Relaxed structures: NbV2

In NbV2, a fraction x of the V atoms was replaced by Ta. Every composition used one cell of 6 atoms with 4 of these sites, and the atoms and the lattice relaxed.

NbV2 (Fd-3m), relaxed in vdW-DF3-opt2 (Quantum ESPRESSO):
{"group": "Fd-3m", "origin": 2, "cell": {"a": 7.096}, "sites": [["Nb", "8a", 0.125, 0.125, 0.125], ["V", "16d", 0, 0, 0.5]]}

NbV2 (Fd-3m), relaxed in r2SCAN+D3(BJ)-ATM (our DFT code):
{"group": "Fd-3m", "origin": 2, "cell": {"a": 7.103}, "sites": [["Nb", "8a", 0.125, 0.125, 0.125], ["V", "16d", 0, 0, 0.5]]}

NbV2 (Fd-3m), relaxed in HISS (our DFT code):
{"group": "Fd-3m", "origin": 2, "cell": {"a": 7.066}, "sites": [["Nb", "8a", 0.125, 0.125, 0.125], ["V", "16d", 0, 0, 0.5]]}

Nb2TaV3 (R-3m), relaxed in PBEsol (our DFT code):
{"group": "R-3m", "cell": {"a": 5.046, "c": 12.783}, "sites": [["Nb", "6c", 0, 0, 0.1239], ["Ta", "3b", 0, 0, 0.5], ["V", "9e", 0, 0.5, 0]]}

Nb2TaV3 (R-3m), relaxed in r2SCAN+D3(BJ)-ATM (our DFT code):
{"group": "R-3m", "cell": {"a": 5.074, "c": 12.81}, "sites": [["Nb", "6c", 0, 0, 0.124], ["Ta", "3b", 0, 0, 0.5], ["V", "9e", 0, 0.5, 0]]}

Nb2TaV3 (R-3m), relaxed in HSE06 (our DFT code):
{"group": "R-3m", "cell": {"a": 5.064, "c": 12.812}, "sites": [["Nb", "6c", 0, 0, 0.1238], ["Ta", "3b", 0, 0, 0.5], ["V", "9e", 0, 0.5, 0]]}

NbTaV (Imma), relaxed in r2SCAN (our DFT code):
{"group": "Imma", "cell": {"a": 5.111, "b": 5.425, "c": 7.337}, "sites": [["Nb", "4e", 0, 0.25, 0.3765], ["Ta", "4a", 0, 0, 0], ["V", "4d", 0.25, 0.25, 0.75]]}

NbTaV (Imma), relaxed in PBEsol (our DFT code):
{"group": "Imma", "cell": {"a": 5.064, "b": 5.387, "c": 7.295}, "sites": [["Nb", "4e", 0, 0.25, 0.3764], ["Ta", "4a", 0, 0, 0], ["V", "4d", 0.25, 0.25, 0.75]]}

NbTaV (Imma), relaxed in vdW-DF3-opt2 (Quantum ESPRESSO):
{"group": "Imma", "cell": {"a": 5.077, "b": 5.411, "c": 7.321}, "sites": [["Nb", "4e", 0, 0.25, 0.3764], ["Ta", "4a", 0, 0, 0], ["V", "4d", 0.25, 0.25, 0.75]]}

NbTaV (Imma), relaxed in r2SCAN+D3(BJ)-ATM (our DFT code):
{"group": "Imma", "cell": {"a": 5.092, "b": 5.413, "c": 7.313}, "sites": [["Nb", "4e", 0, 0.25, 0.3765], ["Ta", "4a", 0, 0, 0], ["V", "4d", 0.25, 0.25, 0.75]]}

NbTaV (Imma), relaxed in HSE06 (our DFT code):
{"group": "Imma", "cell": {"a": 5.068, "b": 5.461, "c": 7.287}, "sites": [["Nb", "4e", 0, 0.25, 0.3764], ["Ta", "4a", 0, 0, 0], ["V", "4d", 0.25, 0.25, 0.75]]}

NbTaV (Imma), relaxed in HISS (our DFT code):
{"group": "Imma", "cell": {"a": 5.049, "b": 5.495, "c": 7.245}, "sites": [["Nb", "4e", 0, 0.25, 0.3761], ["Ta", "4a", 0, 0, 0], ["V", "4d", 0.25, 0.25, 0.75]]}

Nb2Ta3V (R-3m), relaxed in PBEsol (our DFT code):
{"group": "R-3m", "cell": {"a": 5.406, "c": 12.451}, "sites": [["Nb", "6c", 0, 0, 0.3751], ["Ta", "9d", 0, 0.5, 0.5], ["V", "3a", 0, 0, 0]]}

Nb2Ta3V (R-3m), relaxed in r2SCAN+D3(BJ)-ATM (our DFT code):
{"group": "R-3m", "cell": {"a": 5.433, "c": 12.478}, "sites": [["Nb", "6c", 0, 0, 0.375], ["Ta", "9d", 0, 0.5, 0.5], ["V", "3a", 0, 0, 0]]}

Nb2Ta3V (R-3m), relaxed in HSE06 (our DFT code):
{"group": "R-3m", "cell": {"a": 5.464, "c": 12.377}, "sites": [["Nb", "6c", 0, 0, 0.3753], ["Ta", "9d", 0, 0.5, 0.5], ["V", "3a", 0, 0, 0]]}

NbTa2 (Fd-3m), relaxed in vdW-DF3-opt2 (Quantum ESPRESSO):
{"group": "Fd-3m", "origin": 2, "cell": {"a": 7.646}, "sites": [["Nb", "8a", 0.125, 0.125, 0.125], ["Ta", "16d", 0, 0, 0.5]]}

NbTa2 (Fd-3m), relaxed in r2SCAN+D3(BJ)-ATM (our DFT code):
{"group": "Fd-3m", "origin": 2, "cell": {"a": 7.649}, "sites": [["Nb", "8a", 0.125, 0.125, 0.125], ["Ta", "16d", 0, 0, 0.5]]}
